Relaxed structures: P42/mnm RuO2(110) on P42/mnm MgF2(110)

1 cell of RuO2(110) on 1 of MgF2(110), with [001] along [001]; the film is strained by +2.6% and −2.7% in the plane and +0.5% along its normal. The learned potential PET-MAD placed the film on the substrate, for up to three pairs of terminations. DFT then relaxed up to 6 Å on each side of the interface, with the rest of the substrate held and the rest of the film rigid, and the same atoms of each slab alone.

The slab of P42/mnm MgF2(110) alone (24 F and 12 Mg atoms), relaxed in r2SCAN+rVV10:
36
Lattice="3.0267 0 0 0 6.4861 0 0 0 32" pbc="T T F"
F 3.024 0.006 6.553
Mg 1.512 0.001 7.704
F 1.515 4.469 7.74
F 1.515 2.018 7.752
Mg 0.002 3.244 7.959
F 3.025 6.482 9.11
F 0 3.248 9.866
Mg 0 0 11.083
F 1.514 1.288 11.116
F 1.514 5.201 11.121
Mg 1.513 3.245 11.163
F 0 3.243 12.414
F 0 0 13.097
Mg 1.513 0 14.377
F 1.513 1.963 14.377
Mg 0 3.243 14.377
F 1.513 4.523 14.377
F 0 0 15.656
F 0 3.243 16.34
Mg 0 0 17.62
F 1.513 1.28 17.62
Mg 1.513 3.243 17.62
F 1.513 5.206 17.62
F 0 3.243 18.9
F 0 0 19.583
Mg 1.513 0 20.836
F 1.513 1.957 20.875
Mg 0 3.243 20.917
F 1.513 4.529 20.876
F 0 6.485 22.132
F 0 3.243 22.887
Mg 0 6.485 24.046
F 1.513 1.225 24.244
F 1.513 5.259 24.243
Mg 1.514 3.242 24.31
F 0 3.242 25.445
